Relaxed surfaces of Sc2Hf2N3 (C2/m)

Miller indices refer to the conventional cell with roughly a = 10.7 Å, b = 3.2 Å, c = 5.6 Å, beta = 100.5°. A slab's termination, or an adsorbate's site, needn't be the most stable one. Unless it was free, the lattice is the bulk crystal's, which may come from another functional.

A (001) slab with Sc2 beyond the crystal's formula (Hf8N12Sc10), relaxed in r2SCAN:
30
Lattice="3.1987 0 0 0 10.6575 0 0 0 27.283" pbc="T T F"
Sc 0 9.689 7.629
Sc 1.599 7.354 8.884
Sc 0 2.069 9.006
N 1.599 3.411 9.629
N 0 8.766 9.582
Hf 0 4.848 10.283
Hf 1.599 10.236 10.278
N 1.599 6.331 10.901
N 0 1.02 10.966
Hf 0 7.775 11.506
Hf 1.599 2.442 11.637
N 1.599 9.199 12.244
N 0 3.936 12.261
Sc 1.599 5.303 12.932
Sc 0 10.572 12.909
Sc 0 3.147 14.374
Sc 1.599 8.416 14.351
N 1.599 4.52 15.039
N 0 9.783 15.022
Hf 1.599 0.62 15.646
Hf 0 5.944 15.777
N 0 2.041 16.316
N 1.599 7.388 16.382
Hf 1.599 3.483 17.005
Hf 0 8.871 17
N 0 4.953 17.701
N 1.599 10.308 17.654
Sc 0 0.992 18.277
Sc 1.599 6.365 18.399
Sc 0 4.03 19.654

A (001) slab with Hf2NSc2 beyond the crystal's formula (Hf12N16Sc12), relaxed in r2SCAN:
40
Lattice="5.5636 0 0 -1.839 6.1273 0 0 0 29.8705" pbc="T T F"
Sc 2.023 0.538 7.527
Sc 0.941 3.728 7.543
N 1.917 5.58 8.179
Hf 4.73 1.384 8.888
Hf 3.769 4.532 8.859
N 0.95 0.276 9.509
N 0.027 3.369 9.497
Hf 1.861 2.227 10.164
Hf 0.959 5.308 10.154
N 3.762 1.121 10.845
N 2.819 4.197 10.842
Sc 4.572 3.052 11.482
Sc 3.671 6.108 11.51
Sc 2.972 0.887 12.932
Sc 2.052 3.958 12.935
N 3.827 2.817 13.597
N 2.909 5.885 13.607
Hf 0.108 1.705 14.305
Hf -0.81 4.764 14.31
N 1.955 0.587 14.935
N 1.035 3.65 14.935
Hf 2.88 2.537 15.561
Hf 1.963 5.596 15.565
N 4.726 1.416 16.263
N 3.808 4.483 16.273
Sc 0.937 0.286 16.938
Sc 0.019 3.343 16.936
Sc 3.963 1.193 18.36
Sc 3.062 4.249 18.389
N 0.147 0.052 19.026
N -0.748 3.103 19.028
Hf 1.111 1.993 19.717
Hf 0.209 5.074 19.707
N 2.96 0.897 20.361
N 2.044 3.932 20.374
Hf 3.865 2.769 21.011
Hf 2.904 5.917 20.983
N 0.154 1.721 21.692
Sc 1.886 0.636 22.344
Sc 1.129 3.573 22.327
